Relaxed structures from a DFT study of interstitial H near the interface of Al2O3 on As-terminated In0.5Ga0.5As(001)

They can include metastable forms and reference structures, such as a clean host or a free molecule. Learned potentials proposed many of the starting structures, and made any amorphous part.

A periodic cell (Al58As56Ga24H5In24O81, charge -1), relaxed in r2SCAN:
248
Lattice="11.849 0 0 0 11.7451 0 -0.5169 -0.4714 31.2563" pbc="T T T"
As 1.028 0.627 0.279
H 5.266 5.222 0.345
As 8.241 7.619 0.313
As 8.747 1.622 0.43
As 10.699 4.663 0.427
As 0.678 6.364 0.483
As 3.628 9.321 0.59
As 9.819 9.489 0.691
In 11.803 2.577 1.638
In 5.94 8.636 1.552
Ga 2.833 11.419 1.6
In 6.569 2.283 1.754
Ga 2.692 5.584 1.793
Ga 9.148 5.801 1.92
In 0.047 8.464 1.924
Ga 8.939 11.485 1.911
As 4.379 1.236 2.961
As 4.295 7.061 3.108
As 7.578 4.264 3.176
As 1.538 3.997 3.27
As 1.578 10.044 3.317
As 7.419 10.038 3.268
As 10.318 1.216 3.393
As 10.291 7.176 3.553
Ga 3.053 2.66 4.618
In 5.83 5.598 4.64
Ga 8.88 2.73 4.709
Ga 2.97 8.519 4.656
In 5.798 11.541 4.662
In 0.031 5.52 4.788
Ga 8.783 8.617 4.81
In -0.006 11.458 4.844
As 7.444 1.251 6.135
As 1.667 1.226 6.169
As 4.308 4.123 6.18
As 10.193 4.157 6.245
As 1.593 7.092 6.177
As 7.4 7.09 6.172
As 4.267 10.034 6.167
As 10.17 10.043 6.269
In -0.003 2.665 7.619
Ga 2.92 5.615 7.614
Ga 8.794 5.663 7.641
Ga 8.799 11.553 7.635
In 5.883 2.676 7.671
In -0.049 8.532 7.658
In 5.855 8.586 7.657
Ga 2.935 11.493 7.665
As 10.184 1.25 9.088
As 1.534 4.188 9.1
As 7.434 4.208 9.129
As 4.241 7.096 9.095
As 10.149 7.116 9.136
As 1.529 10.045 9.121
As 7.442 10.09 9.115
As 4.273 1.224 9.158
Ga 8.83 2.74 10.534
Ga 2.883 2.726 10.562
In -0.123 5.605 10.571
In 5.799 5.652 10.6
Ga 2.872 8.54 10.562
Ga 8.794 8.633 10.584
In -0.09 11.523 10.564
In 5.871 11.522 10.641
As 1.462 1.318 12.013
As 7.461 1.344 12.045
As 1.447 7.1 12.023
As 7.384 7.164 12.03
As 4.262 9.984 12.024
As 10.154 4.138 12.081
As 4.204 4.178 12.088
As 10.16 10.106 12.069
Ga 2.861 11.526 13.32
Ga 8.727 5.653 13.42
Ga 8.843 -0.073 13.505
Ga 2.74 5.606 13.505
In -0.113 8.588 13.516
In -0.099 2.717 13.628
In 5.868 2.776 13.572
In 5.824 8.572 13.622
As 4.186 1.204 14.805
As 1.474 10.206 14.831
As 10.025 7.1 14.884
As 7.477 10.227 14.904
As 4.058 7.061 14.955
As 7.362 4.381 15.068
As 10.173 1.3 15.184
As 1.434 4.197 15.166
Ga 8.838 8.741 16.332
Ga 2.89 8.813 16.273
In 5.675 -0.247 16.364
Ga 2.813 2.466 16.428
Ga 8.729 2.905 16.484
In 11.562 5.744 16.499
In 5.564 5.676 16.606
In -0.051 11.463 16.635
As 0.796 7.933 17.517
As 6.613 7.955 17.51
H 8.425 0.322 17.773
As 2.137 0.548 17.821
As 7.317 1.357 17.768
As 4.552 3.489 17.8
As 4.686 9.577 17.857
As 10.684 9.421 17.955
As 9.944 4.538 18.245
H 1.131 7.649 18.968
Al 2.956 3.994 19.424
O 9.581 -0.23 19.735
O 1.353 4.703 19.719
Al -0.218 3.78 19.848
O 6.834 5.931 19.829
O -0.054 1.993 19.938
Al 6.878 7.885 19.909
Al 8.589 5.751 19.982
Al 1.522 1.092 20.084
Al 7.418 1.781 20.191
O 6.899 9.659 20.18
O 4.496 0.412 20.303
O 8.725 7.528 20.406
Al 10.355 1.081 20.489
O 9.083 2.366 20.514
O 3.764 5.221 20.529
Al 8.293 10.709 20.515
O 2.683 2.544 20.635
Al 5.59 10.872 20.622
Al 4.456 2.035 20.719
O 6.068 2.847 20.692
Al 5.42 5.794 20.867
O 7.092 0.207 20.954
Al 2.069 5.902 21.004
O 5.401 7.563 21.068
O 1.07 -0.065 21.294
O 2.577 7.58 21.374
O 0.323 6.448 21.545
O 11.089 3.904 21.567
O 8.691 5.005 21.613
Al 9.785 8.297 21.67
O 11.477 8.947 21.833
O 9.065 9.923 21.895
Al 9.271 3.36 22.009
Al 4.088 8.369 21.99
O 4.68 10.088 21.998
O 10.435 0.783 22.267
Al 6.125 3.378 22.448
O 6.178 5.178 22.393
Al 1.021 7.907 22.354
Al 0.567 10.456 22.381
O 4.362 2.73 22.458
O 1.924 4.828 22.462
Al 0.118 5.053 22.588
O 7.737 2.593 22.652
Al 2.661 3.263 22.705
Al 7.86 5.95 22.929
O 9.229 7.22 22.997
O 1.86 9.449 23.017
Al 9.644 10.91 23.246
Al 11.353 1.898 23.304
O 1.175 2.498 23.258
Al 4.725 11.04 23.563
O 5.813 0.807 23.748
O 10.037 3.043 23.656
O 4.041 7.758 23.689
O 11.326 10.777 23.83
O 8.405 0.119 24.049
O 1.177 7.323 24.037
O 3.464 0.583 24.083
Al 7.373 1.565 24.063
O 7.019 7.134 24.179
O 6.061 3.189 24.294
O 11.346 5.235 24.26
Al 4.568 2.006 24.444
O 8.242 4.903 24.393
O 6.066 10.085 24.361
Al 2.51 8.605 24.537
O 8.964 9.521 24.526
O 3.164 3.373 24.577
Al 8.715 7.797 24.616
Al 5.332 7.215 24.755
O 3.686 10.024 24.813
Al 9.896 4.326 24.883
O -0.081 1.458 24.97
Al 7.631 10.535 24.986
Al 1.441 2.477 25.148
Al 6.629 4.624 25.14
O 5.081 5.511 25.277
Al 0.761 6.09 25.268
Al -0.211 -0.21 25.4
Al 2.934 -0.232 25.629
Al 3.532 4.681 25.79
O 7.736 1.673 25.901
O 2.433 5.989 25.875
O 1.278 10.825 25.936
O 9.43 7.06 25.981
Al 5.231 9.902 25.97
O 0.88 3.813 26.135
O 2.368 1.386 26.206
O 4.854 2.099 26.28
O 5.258 8.141 26.262
O 2.144 8.522 26.288
O 9.773 3.482 26.426
O 10.238 0.122 26.473
Al 9.389 1.708 26.635
O 7.008 10.295 26.609
O 6.797 4.105 26.783
O 0.215 6.786 26.796
O 4.338 11.202 26.819
Al 6.446 2.359 26.938
Al 10.535 7.605 27.2
O 11.06 9.315 27.231
Al 1.054 9.637 27.335
O 3.299 3.939 27.432
Al 2.048 7.062 27.422
Al 3.333 2.122 27.488
Al 1.038 3.768 27.893
Al 5.147 7.69 27.998
Al 10.515 10.873 27.977
O 3.743 6.645 28.169
Al 9.61 3.771 28.299
Al 6.696 4.945 28.334
Al 7.577 10.103 28.286
O 9.213 2.022 28.377
O 6.539 6.677 28.393
O 0.352 11.193 28.368
O 1.681 2.183 28.537
O 8.305 8.566 28.466
O 11.279 4.181 28.621
O 1.557 5.45 28.599
O 1.687 8.514 28.637
Al 4.641 11.305 28.593
O 6.72 2.156 28.668
O 4.646 9.245 28.692
O 8.94 11.197 28.677
O 4.271 1.407 28.812
O 8.405 4.997 28.763
O 10.301 6.838 28.808
Al 3.482 5.061 28.965
O 6.426 11.287 29.008
O 5.262 4.291 29.072
Al 8.395 6.935 29.104
O 2.878 11.071 29.127
Al 1.461 0.511 29.332
Al 7.876 0.864 29.309
Al -0.154 5.791 29.339
Al 3.013 9.313 29.54
Al 5.249 2.6 29.679
H 9.598 9.383 30.518
H 5.536 2.196 31.176
As 3.419 4.125 31.227

A periodic cell (Al58As56Ga24H5In24O81, charge -1), relaxed in r2SCAN:
248
Lattice="11.849 0 0 0 11.7451 0 -0.5169 -0.4714 31.2563" pbc="T T T"
As 4.132 4.537 0.089
As 0.986 0.642 0.259
As 8.19 7.628 0.281
As 8.191 1.609 0.442
As 10.655 4.653 0.393
H 5.265 5.51 0.365
As 0.685 6.313 0.499
As 3.562 9.314 0.593
As 9.754 9.5 0.691
In 5.866 8.626 1.549
In 6.022 2.603 1.566
In 11.776 2.59 1.627
Ga 2.732 11.392 1.633
Ga 2.675 5.51 1.84
Ga 8.728 11.473 1.844
Ga 9.056 5.781 1.868
In -0.03 8.421 1.913
As 4.203 1.218 3.016
As 7.448 4.253 3.098
As 4.227 7.047 3.119
As 10.192 1.191 3.26
As 1.457 3.976 3.301
As 1.477 10.008 3.314
As 7.33 10.004 3.273
As 10.191 7.145 3.523
Ga 8.763 2.699 4.602
In 5.772 5.584 4.639
In 5.72 11.542 4.638
Ga 2.922 2.609 4.67
Ga 2.886 8.503 4.655
In -0.068 5.518 4.785
Ga 8.706 8.592 4.803
In 11.718 11.47 4.768
As 7.373 1.243 6.103
As 4.191 10.027 6.149
As 1.53 1.185 6.179
As 4.228 4.105 6.164
As 10.083 4.114 6.186
As 1.514 7.073 6.171
As 7.327 7.074 6.177
As 10.096 10.038 6.239
In -0.11 2.66 7.608
In 5.814 2.666 7.65
Ga 2.851 5.595 7.603
Ga 8.723 5.63 7.619
In -0.12 8.532 7.638
In 5.779 8.58 7.646
Ga 8.726 11.542 7.611
Ga 2.848 11.468 7.652
As 4.203 1.206 9.13
As 10.106 1.231 9.082
As 1.458 4.17 9.081
As 7.369 4.187 9.118
As 4.173 7.08 9.083
As 10.085 7.095 9.107
As 1.461 10.023 9.119
As 7.377 10.078 9.099
Ga 2.822 2.711 10.539
Ga 8.766 2.724 10.529
In 5.743 5.643 10.585
In 11.67 5.601 10.557
Ga 2.813 8.523 10.557
Ga 8.735 8.615 10.562
In -0.149 11.516 10.554
In 5.808 11.514 10.624
As 1.415 1.303 12.002
As 7.405 1.327 12.037
As 1.397 7.082 12.02
As 7.334 7.149 12.018
As 4.211 9.97 12.012
As 10.105 4.123 12.066
As 4.153 4.16 12.07
As 10.107 10.087 12.052
Ga 2.82 11.517 13.313
Ga 8.687 5.64 13.408
Ga 8.798 -0.089 13.491
Ga 2.702 5.59 13.496
In -0.157 8.582 13.507
In -0.138 2.711 13.616
In 5.824 2.769 13.563
In 5.782 8.565 13.61
As 4.154 1.191 14.801
As 1.438 10.193 14.823
As 4.025 7.045 14.945
As 9.987 7.085 14.872
As 7.438 10.216 14.897
As 7.332 4.365 15.061
As 10.143 1.283 15.168
As 1.404 4.182 15.159
Ga 8.804 8.727 16.318
Ga 2.865 8.804 16.263
Ga 2.792 2.456 16.428
In 5.646 11.491 16.369
Ga 8.707 2.887 16.474
In 11.538 5.738 16.483
In 5.543 5.671 16.597
In -0.075 11.457 16.632
As 0.768 7.926 17.508
As 6.589 7.948 17.51
H 8.418 0.301 17.764
As 2.122 0.534 17.815
As 7.312 1.339 17.777
As 4.547 3.48 17.789
As 10.653 9.411 17.939
As 4.657 9.563 17.853
As 9.953 4.524 18.245
H 1.093 7.632 18.96
Al 2.979 4.006 19.43
O 9.614 -0.211 19.734
O 1.379 4.719 19.73
O 6.856 5.944 19.831
Al -0.192 3.795 19.854
Al 6.9 7.898 19.907
O -0.019 2.009 19.95
Al 8.611 5.757 19.97
Al 1.553 1.102 20.083
Al 7.457 1.787 20.2
O 6.925 9.677 20.169
O 4.541 0.422 20.298
O 8.751 7.535 20.4
Al 10.393 1.091 20.497
O 9.123 2.375 20.522
O 3.796 5.232 20.53
Al 8.33 10.717 20.51
O 2.716 2.548 20.627
Al 5.634 10.893 20.649
Al 4.49 2.047 20.71
O 6.106 2.856 20.692
Al 5.449 5.81 20.876
O 7.137 0.216 20.977
Al 2.103 5.912 21.016
O 5.434 7.58 21.083
O 1.115 -0.057 21.297
O 2.614 7.588 21.39
O 11.123 3.925 21.574
O 8.723 5.011 21.598
O 0.362 6.458 21.57
Al 9.826 8.3 21.66
O -0.33 8.956 21.84
O 9.106 9.924 21.883
Al 9.315 3.374 22.015
Al 4.12 8.389 22.004
O 4.719 10.108 22.018
O 10.483 0.783 22.273
Al 6.161 3.385 22.448
O 6.217 5.189 22.398
Al 1.06 7.917 22.374
Al 0.615 10.466 22.384
O 4.396 2.736 22.454
O 1.965 4.832 22.471
O 7.777 2.604 22.649
Al 0.16 5.057 22.606
Al 2.697 3.266 22.718
Al 7.908 5.956 22.916
O 9.261 7.227 22.989
O 1.911 9.463 23.024
Al 9.696 10.902 23.236
Al 11.397 1.895 23.32
O 1.216 2.498 23.272
Al 4.765 11.056 23.587
O 10.086 3.046 23.663
O 4.079 7.785 23.705
O 5.86 0.822 23.76
O 11.373 10.776 23.834
O 8.448 0.102 24.029
Al 7.437 1.559 24.046
O 3.508 0.603 24.109
O 1.21 7.351 24.063
O 7.06 7.114 24.215
O 6.093 3.217 24.291
O 11.394 5.248 24.279
O 8.301 4.909 24.367
O 6.105 10.092 24.374
Al 4.614 2.025 24.453
O 9.014 9.508 24.516
O 3.201 3.376 24.581
Al 8.772 7.784 24.625
Al 2.555 8.632 24.553
Al 5.364 7.239 24.776
O 3.734 10.049 24.846
Al 9.942 4.332 24.894
O -0.031 1.451 24.985
Al 7.684 10.523 24.975
Al 6.667 4.679 25.095
Al 1.494 2.47 25.177
O 5.098 5.53 25.276
Al 0.789 6.123 25.296
Al -0.167 -0.219 25.408
Al 2.988 -0.208 25.663
Al 3.558 4.686 25.787
O 7.826 1.699 25.859
O 2.46 5.995 25.899
O 1.332 10.833 25.939
O 9.514 7.057 25.98
Al 5.286 9.926 25.999
O 0.91 3.798 26.154
O 2.433 1.401 26.259
O 4.907 2.125 26.287
O 5.289 8.162 26.283
O 2.196 8.529 26.302
O 9.825 3.496 26.442
O 10.287 0.119 26.487
Al 9.461 1.722 26.643
O 7.083 10.288 26.603
O 6.878 4.155 26.728
O 0.267 6.798 26.849
Al 6.526 2.409 26.855
O 4.401 11.234 26.856
Al 10.57 7.626 27.238
O 11.119 9.331 27.248
Al 1.108 9.647 27.34
O 3.286 3.929 27.419
Al 2.103 7.08 27.447
Al 3.435 2.122 27.549
Al 1.12 3.757 27.905
Al 5.182 7.706 28.019
Al 10.588 10.893 28.001
O 3.787 6.646 28.198
Al 9.673 3.774 28.32
Al 6.753 4.989 28.279
Al 7.668 10.092 28.273
O 9.324 2.009 28.399
O 6.6 6.719 28.379
O 8.431 8.559 28.419
O 0.432 11.206 28.371
O 6.848 2.151 28.542
Al 4.73 -0.378 28.634
O 1.775 2.187 28.595
O 11.351 4.177 28.628
O 1.752 8.548 28.648
O 8.457 5.018 28.734
O 1.636 5.435 28.655
O 4.695 9.254 28.726
O 9.015 11.195 28.72
O 10.362 6.836 28.841
O 4.427 1.487 28.909
O 5.274 4.33 28.92
Al 3.547 5.021 28.928
O 6.51 11.271 28.972
Al 8.453 6.937 29.105
O 2.968 11.131 29.17
Al 7.927 0.865 29.281
Al -0.094 5.781 29.346
Al 1.518 0.525 29.36
Al 3.069 9.358 29.556
Al 5.541 2.701 29.689
H 9.559 9.372 30.518
H 6.463 3.279 30.869

A periodic cell (Al58As56Ga24H5In24O81, charge -1), relaxed in r2SCAN:
248
Lattice="11.849 0 0 0 11.7451 0 -0.5169 -0.4714 31.2563" pbc="T T T"
As 0.931 0.728 0.225
As 4.134 4.643 0.198
As 8.232 8.003 0.156
As 7.952 2.089 0.254
As 10.715 4.795 0.322
H 7.541 5.39 0.436
H 5.271 5.63 0.411
As 0.69 6.5 0.504
As 3.478 9.313 0.629
As 9.723 9.896 0.615
Ga 8.746 5.763 1.444
In 5.856 8.77 1.477
In 11.81 2.746 1.576
Ga 2.599 11.395 1.621
Ga 8.567 0.066 1.769
In 5.71 2.88 1.761
Ga 2.642 5.692 1.899
In 11.572 8.523 1.95
As 4.05 1.237 3.024
As 4.235 7.172 3.15
As 10.101 1.403 3.173
As 7.382 4.284 3.213
As 7.282 10.182 3.189
As 1.411 4.11 3.307
As 9.89 7.076 3.326
As 1.353 10.035 3.308
In 5.638 11.613 4.627
Ga 2.814 2.68 4.68
Ga 8.645 2.756 4.67
In 5.697 5.642 4.688
In 11.606 5.638 4.688
Ga 2.811 8.571 4.659
Ga 8.643 8.659 4.698
In 11.579 11.563 4.67
As 1.399 1.244 6.14
As 7.293 1.266 6.132
As 1.401 7.12 6.12
As 4.112 10.098 6.141
As 4.133 4.157 6.176
As 10.013 4.197 6.185
As 7.262 7.181 6.155
As 10.012 10.099 6.172
In 11.659 2.737 7.603
Ga 2.74 5.649 7.582
Ga 8.655 5.721 7.6
In 5.701 8.648 7.64
In 11.654 8.608 7.593
Ga 2.75 11.538 7.621
Ga 8.65 11.562 7.609
In 5.742 2.73 7.651
As 4.124 1.26 9.11
As 10.038 1.275 9.061
As 1.386 4.221 9.086
As 7.309 4.255 9.1
As 4.09 7.13 9.054
As 10.028 7.17 9.09
As 1.387 10.079 9.096
As 7.309 10.117 9.11
Ga 2.762 2.762 10.536
Ga 8.704 2.775 10.508
In 11.602 5.666 10.546
Ga 2.746 8.576 10.536
In 11.637 11.571 10.542
In 5.671 5.7 10.564
Ga 8.677 8.659 10.566
In 5.737 11.572 10.608
As 1.365 1.342 11.996
As 7.351 1.373 12.022
As 10.053 4.166 12.049
As 1.345 7.13 12.011
As 7.279 7.183 12.012
As 4.155 10.011 11.995
As 10.06 10.13 12.048
As 4.105 4.206 12.064
Ga 2.776 -0.19 13.307
Ga 8.639 5.673 13.401
Ga 8.748 -0.048 13.478
Ga 2.657 5.638 13.487
In -0.202 8.626 13.508
In -0.181 2.759 13.602
In 5.783 2.814 13.557
In 5.732 8.61 13.596
As 4.125 1.221 14.793
As 1.409 10.223 14.825
As 3.989 7.085 14.941
As 9.95 7.111 14.867
As 7.397 10.249 14.889
As 1.372 4.218 15.148
As 7.306 4.393 15.064
As 10.112 1.313 15.152
Ga 2.838 8.838 16.275
Ga 8.766 8.755 16.306
In 5.616 -0.222 16.374
Ga 2.772 2.495 16.418
Ga 8.687 2.904 16.47
In 11.51 5.767 16.48
In 5.512 5.703 16.583
In -0.102 11.492 16.625
As 0.735 7.956 17.508
As 6.569 7.963 17.514
H 8.414 0.307 17.751
As 2.108 0.562 17.797
As 7.311 1.349 17.783
As 4.551 3.5 17.762
As 10.618 9.442 17.923
As 4.649 9.585 17.867
As 9.977 4.515 18.257
H 1.047 7.656 18.962
Al 3.011 3.987 19.438
O 9.636 -0.205 19.749
O 1.412 4.704 19.752
O 6.887 5.926 19.83
Al -0.163 3.79 19.872
Al 6.929 7.878 19.906
O 0.01 2.005 19.97
Al 8.641 5.737 19.981
Al 1.581 1.095 20.083
Al 7.485 1.776 20.208
O 6.959 9.657 20.172
O 4.559 0.399 20.307
O 8.783 7.517 20.398
Al 10.422 1.091 20.513
O 9.15 2.371 20.537
O 3.832 5.204 20.545
Al 8.359 10.702 20.513
O 2.756 2.529 20.631
Al 5.658 10.868 20.637
Al 4.516 2.016 20.744
O 6.125 2.835 20.71
Al 5.484 5.787 20.88
O 7.16 0.199 20.973
Al 2.143 5.883 21.037
O 5.468 7.557 21.087
O 1.149 -0.075 21.289
O 2.65 7.561 21.399
O 11.159 3.909 21.601
O 8.748 4.992 21.612
O 0.403 6.427 21.602
Al 9.862 8.278 21.657
O -0.288 8.932 21.835
O 9.147 9.905 21.881
Al 9.351 3.363 22.037
Al 4.155 8.363 22.009
O 4.754 10.08 22.013
O 10.517 0.784 22.292
O 6.245 5.169 22.407
Al 1.099 7.896 22.382
Al 0.666 10.442 22.374
O 4.427 2.703 22.484
Al 6.193 3.367 22.467
O 2.015 4.813 22.499
Al 0.21 5.026 22.641
O 7.811 2.589 22.66
Al 2.738 3.25 22.762
Al 7.931 5.934 22.93
O 9.299 7.197 22.981
O 1.96 9.442 23.02
Al 9.75 10.886 23.225
Al 11.431 1.894 23.346
O 1.255 2.482 23.301
Al 4.811 11.02 23.58
O 10.121 3.049 23.696
O 4.119 7.755 23.712
O 5.907 0.787 23.752
O 11.423 10.749 23.822
O 8.488 0.061 24.018
Al 7.488 1.521 24.035
O 3.551 0.558 24.117
O 1.244 7.355 24.084
O 7.106 7.104 24.223
O 6.125 3.19 24.315
O -0.384 5.215 24.322
O 8.318 4.889 24.392
O 6.151 10.044 24.36
Al 4.657 1.978 24.453
O 9.074 9.47 24.525
O 3.248 3.33 24.617
Al 8.834 7.745 24.622
Al 2.601 8.61 24.562
Al 5.409 7.216 24.782
O 3.788 10.008 24.841
Al 9.973 4.352 24.93
O 0.014 1.411 24.998
Al 7.731 10.477 24.954
Al 6.69 4.653 25.131
Al 1.55 2.41 25.213
O 5.126 5.512 25.27
Al 0.813 6.158 25.326
Al -0.113 -0.267 25.403
Al 3.042 -0.264 25.675
O 7.904 1.698 25.828
Al 3.605 4.651 25.815
O 2.473 5.93 25.932
O 9.629 6.965 25.922
O 1.383 10.763 25.921
Al 5.34 9.88 25.988
O 1 3.698 26.235
O 2.487 1.33 26.289
O 4.964 2.004 26.273
O 5.341 8.123 26.309
O 2.274 8.464 26.319
O 10.341 0.088 26.482
O 9.867 3.492 26.467
Al 9.534 1.709 26.627
O 7.127 10.277 26.585
Al 6.572 2.361 26.806
O 6.832 4.126 26.777
O 0.304 6.777 26.906
O 4.437 11.139 26.878
O 11.177 9.301 27.234
Al 10.558 7.613 27.26
Al 1.165 9.577 27.332
O 3.51 3.88 27.451
Al 2.152 7.002 27.485
Al 3.521 2.058 27.554
Al 1.141 3.686 27.97
Al 5.216 7.648 28.046
Al 10.66 10.863 27.988
O 3.857 6.545 28.241
O 8.563 8.473 28.198
Al 7.753 10.014 28.231
O 9.395 1.959 28.394
Al 9.718 3.737 28.354
Al 6.782 4.901 28.374
O 6.624 6.643 28.409
O 0.503 11.164 28.363
O 6.915 2.044 28.465
O 1.879 2.154 28.625
Al 4.782 11.232 28.65
O -0.456 4.133 28.652
O 1.707 5.335 28.691
O 1.791 8.476 28.657
O 9.077 11.136 28.707
O 8.493 4.967 28.758
O 10.386 6.785 28.846
O 4.712 9.186 28.775
O 4.487 1.357 28.907
Al 3.642 4.913 28.986
O 6.585 11.158 28.996
Al 8.49 6.925 29.082
Al 8.005 0.807 29.233
O 5.432 4.134 29.2
O 3.004 11.065 29.197
Al 1.579 0.483 29.365
Al -0.063 5.748 29.36
Al 3.072 9.3 29.592
Al 5.677 2.397 29.74
H 9.781 9.744 30.519

A periodic cell (Al58As56Ga24H5In24O81, net moment 1 μB), relaxed in r2SCAN:
248
Lattice="11.849 0 0 0 11.7451 0 -0.5169 -0.4714 31.2563" pbc="T T T"
As 0.955 0.726 0.227
As 4.088 4.865 0.219
As 8.149 7.704 0.268
As 8.565 1.865 0.379
As 10.671 4.788 0.412
H 5.209 5.879 0.375
As 0.662 6.486 0.499
As 3.515 9.335 0.623
As 9.687 9.611 0.651
In 11.813 2.713 1.607
In 5.841 8.724 1.575
Ga 2.668 11.439 1.595
In 5.552 3.093 1.733
Ga 8.738 11.645 1.808
Ga 2.613 5.783 1.936
Ga 9.042 5.913 1.857
In 11.741 8.568 1.922
As 4.117 1.282 3.024
As 7.441 4.352 3.082
As 10.213 1.317 3.25
As 4.232 7.201 3.215
As 7.324 10.164 3.229
As 1.457 4.114 3.303
As 1.449 10.103 3.327
As 10.161 7.247 3.536
Ga 8.749 2.774 4.609
In 5.715 11.663 4.642
Ga 2.879 2.719 4.696
In 5.775 5.687 4.685
Ga 2.865 8.634 4.715
In 11.758 5.622 4.801
Ga 8.689 8.727 4.789
In 11.704 11.568 4.783
As 7.36 1.344 6.112
As 1.499 1.293 6.193
As 4.216 4.193 6.174
As 10.053 4.213 6.18
As 1.493 7.172 6.186
As 7.325 7.2 6.177
As 10.078 10.142 6.242
As 4.183 10.159 6.163
Ga 8.709 -0.113 7.627
In 11.706 2.763 7.624
Ga 2.834 5.687 7.615
Ga 8.71 5.735 7.626
In 5.8 2.761 7.672
In 11.707 8.627 7.655
In 5.756 8.682 7.658
Ga 2.831 11.58 7.672
As 4.195 1.296 9.144
As 10.091 1.315 9.09
As 1.445 4.257 9.085
As 7.362 4.281 9.12
As 4.164 7.164 9.084
As 10.074 7.182 9.115
As 1.451 10.115 9.12
As 7.365 10.162 9.107
Ga 8.752 2.806 10.538
In -0.162 -0.151 10.566
In 5.796 -0.153 10.638
Ga 2.808 2.794 10.551
In 5.73 5.725 10.596
In 11.658 5.683 10.568
Ga 2.8 8.603 10.56
Ga 8.723 8.694 10.576
As 1.409 1.373 12.005
As 7.399 1.398 12.042
As 1.39 7.158 12.021
As 7.329 7.218 12.025
As 4.205 10.034 12.012
As 4.147 4.234 12.075
As 10.1 4.194 12.068
As 10.104 10.153 12.06
Ga 2.811 -0.17 13.313
Ga 8.68 5.703 13.416
Ga 8.789 -0.028 13.497
Ga 2.694 5.662 13.499
In -0.165 8.643 13.522
In -0.144 2.775 13.619
In 5.816 2.832 13.57
In 5.774 8.626 13.618
As 4.152 1.239 14.794
As 1.444 10.244 14.83
As 9.988 7.135 14.884
As 7.436 10.265 14.9
As 4.022 7.104 14.951
As 7.334 4.417 15.065
As 10.145 1.333 15.163
As 1.404 4.241 15.154
Ga 8.803 8.776 16.327
Ga 2.863 8.851 16.284
In 5.64 -0.21 16.367
Ga 2.793 2.511 16.415
Ga 8.711 2.928 16.471
In 11.54 5.78 16.494
In -0.076 -0.242 16.631
In 5.534 5.71 16.594
As 0.771 7.966 17.516
As 6.596 7.972 17.51
H 8.426 0.326 17.738
As 2.133 0.578 17.797
As 7.321 1.365 17.758
As 4.564 3.501 17.769
As 10.658 9.455 17.944
As 4.681 9.602 17.87
As 9.976 4.519 18.242
H 1.098 7.675 18.967
Al 2.994 3.965 19.428
O 9.596 -0.237 19.734
O 1.392 4.675 19.734
Al -0.18 3.757 19.849
O 6.871 5.901 19.817
Al 6.912 7.854 19.903
O -0.016 1.97 19.95
Al 8.624 5.72 19.974
Al 1.561 1.069 20.081
Al 7.452 1.756 20.18
O 6.933 9.626 20.181
O 4.508 0.375 20.306
O 8.762 7.496 20.399
Al 10.387 1.063 20.486
O 9.119 2.349 20.507
O 3.806 5.179 20.544
Al 8.32 10.682 20.513
Al 5.612 10.834 20.599
Al 4.492 1.991 20.739
O 2.726 2.518 20.656
O 6.095 2.817 20.693
O 7.113 0.18 20.938
Al 5.463 5.757 20.863
Al 2.115 5.859 21.021
O 5.443 7.525 21.069
O 1.124 -0.102 21.282
O 2.621 7.536 21.391
O 11.132 3.874 21.576
O 8.728 4.975 21.608
O 0.37 6.408 21.571
Al 9.833 8.261 21.656
O -0.32 8.908 21.834
O 9.115 9.888 21.881
Al 9.316 3.335 22.004
Al 4.135 8.328 21.993
O 4.723 10.046 21.994
O 10.476 0.762 22.267
Al 6.17 3.347 22.448
O 6.222 5.147 22.395
Al 1.067 7.865 22.373
Al 0.634 10.415 22.363
O 4.408 2.675 22.48
O 1.969 4.779 22.48
O 7.782 2.562 22.64
Al 0.167 5.01 22.604
Al 2.701 3.21 22.703
Al 7.903 5.921 22.922
O 9.286 7.177 22.985
O 1.914 9.406 23.024
Al 9.713 10.875 23.22
Al 11.391 1.87 23.315
O 1.225 2.438 23.282
Al 4.786 10.988 23.556
O 5.878 0.754 23.737
O 10.079 3.021 23.662
O 4.096 7.719 23.697
O 11.394 10.752 23.807
O 8.46 0.057 24.023
Al 7.444 1.509 24.027
O 3.523 0.526 24.087
O 1.23 7.289 24.067
O 7.084 7.106 24.191
O 6.109 3.149 24.297
O 11.422 5.187 24.289
Al 4.626 1.95 24.419
O 8.284 4.874 24.392
O 6.125 10.023 24.356
Al 2.573 8.566 24.54
O 9.041 9.468 24.53
O 3.215 3.316 24.591
Al 8.796 7.745 24.611
Al 5.395 7.189 24.761
O 3.752 9.975 24.818
Al 9.939 4.318 24.881
O -0.06 1.432 24.998
Al 7.697 10.476 24.967
Al 6.673 4.59 25.134
Al 1.5 2.423 25.168
O 5.133 5.482 25.266
Al 0.823 6.056 25.296
Al -0.143 -0.259 25.381
Al 2.999 -0.29 25.633
O 7.855 1.654 25.845
Al 3.603 4.63 25.782
O 2.491 5.926 25.912
O 1.338 10.759 25.918
O 9.545 6.98 25.95
Al 5.297 9.855 25.968
O 2.425 1.32 26.224
O 0.962 3.737 26.191
O 4.932 1.983 26.255
O 5.315 8.096 26.291
O 2.22 8.459 26.298
O 9.837 3.468 26.422
O 10.305 0.044 26.459
Al 9.512 1.67 26.577
O 7.071 10.277 26.598
O 6.801 4.055 26.783
O 4.384 11.118 26.848
Al 6.535 2.289 26.853
O 0.299 6.702 26.869
Al 10.599 7.537 27.212
O 11.135 9.241 27.238
Al 1.125 9.571 27.325
O 3.474 3.871 27.425
Al 2.134 7.007 27.441
Al 3.441 2.054 27.473
Al 1.07 3.678 27.939
Al 5.197 7.631 28.025
Al 10.602 10.809 27.959
O 3.809 6.555 28.224
O 9.357 1.951 28.337
Al 9.667 3.724 28.273
Al 7.643 10.05 28.271
Al 6.731 4.853 28.357
O 6.567 6.584 28.414
O 8.335 8.489 28.404
O 0.439 11.129 28.356
O 1.797 2.138 28.564
O 6.87 2.056 28.566
O 1.755 8.453 28.642
Al 4.719 11.22 28.614
O 11.326 4.124 28.651
O 1.66 5.299 28.683
O 4.689 9.172 28.75
O 9.032 11.115 28.679
O 4.374 1.342 28.812
O 8.443 4.921 28.761
O 10.329 6.77 28.812
Al 3.562 4.93 28.951
O 6.506 11.212 29.032
Al 8.421 6.875 29.088
O 5.348 4.148 29.197
O 2.949 11.035 29.166
Al 1.528 0.462 29.325
Al 8.071 0.827 29.268
Al -0.108 5.737 29.352
Al 5.486 2.412 29.637
Al 3.048 9.273 29.568
H 9.55 9.414 30.478
H 5.63 1.896 31.16
